Relaxed crystal structures

LiTaSe3 (C2), relaxed in r2SCAN:
{"group": "C2", "cell": {"a": 16.658, "b": 3.598, "c": 8.141, "beta": 105.48}, "sites": [["Li", "2a", 0, -0.007, 0], ["Li", "2b", 0, 0, 0.5], ["Ta", "4c", 0.1495, 0.4695, 0.8191], ["Se", "4c", -0.0002, 0.4924, 0.2486], ["Se", "4c", 0.1742, 0.9953, 0.617], ["Se", "4c", 0.172, 0.0021, 0.0624]]}

LiRhSe2 (R-3m), relaxed in r2SCAN:
{"group": "R-3m", "cell": {"a": 3.728, "c": 18.353}, "sites": [["Rh", "3a", 0, 0, 0], ["Li", "3b", 0, 0, 0.5], ["Se", "6c", 0, 0, 0.2625]]}

LiRhSe2 (P-3m1), relaxed in r2SCAN:
{"group": "P-3m1", "cell": {"a": 3.759, "c": 5.884}, "sites": [["Rh", "1a", 0, 0, 0], ["Li", "1b", 0, 0, 0.5], ["Se", "2d", "1/3", "2/3", 0.2163]]}

LiIrSe2 (P-3m1), relaxed in r2SCAN:
{"group": "P-3m1", "cell": {"a": 3.802, "c": 5.787}, "sites": [["Ir", "1a", 0, 0, 0], ["Li", "1b", 0, 0, 0.5], ["Se", "2d", "1/3", "2/3", 0.2138]]}

CsTaSe3 (Cmc21), relaxed in r2SCAN:
{"group": "Cmc2_1", "cell": {"a": 7.684, "b": 13.335, "c": 6.218}, "sites": [["Cs", "4a", 0, 0.3323, 0.75], ["Ta", "4a", 0, 0.0242, 0.036], ["Se", "4a", 0, 0.1687, 0.2578], ["Se", "8b", 0.2304, 0.9294, 0.2433]]}

LiIrSe2 (Pnma), relaxed in r2SCAN:
{"group": "Pnma", "cell": {"a": 12.542, "b": 3.809, "c": 5.851}, "sites": [["Ir", "4c", 0.8698, 0.25, -0.0166], ["Li", "4c", 0.8789, 0.25, 0.4977], ["Se", "4c", 0.2004, 0.25, 0.7695], ["Se", "4c", 0.0388, 0.25, 0.2117]]}

LiIrSe2 (P63/mmc), relaxed in r2SCAN:
{"group": "P6_3/mmc", "cell": {"a": 3.772, "c": 12.513}, "sites": [["Ir", "2a", 0, 0, 0], ["Li", "2b", 0, 0, 0.25], ["Se", "4f", "1/3", "2/3", 0.1002]]}

LiIrSe2 (P3m1), relaxed in r2SCAN:
{"group": "P3m1", "cell": {"a": 3.794, "c": 6.411}, "sites": [["Ir", "1a", 0, 0, 0], ["Se", "1b", "1/3", "2/3", 0.1993], ["Se", "1c", "2/3", "1/3", 0.81], ["Li", "1c", "2/3", "1/3", 0.4173]]}
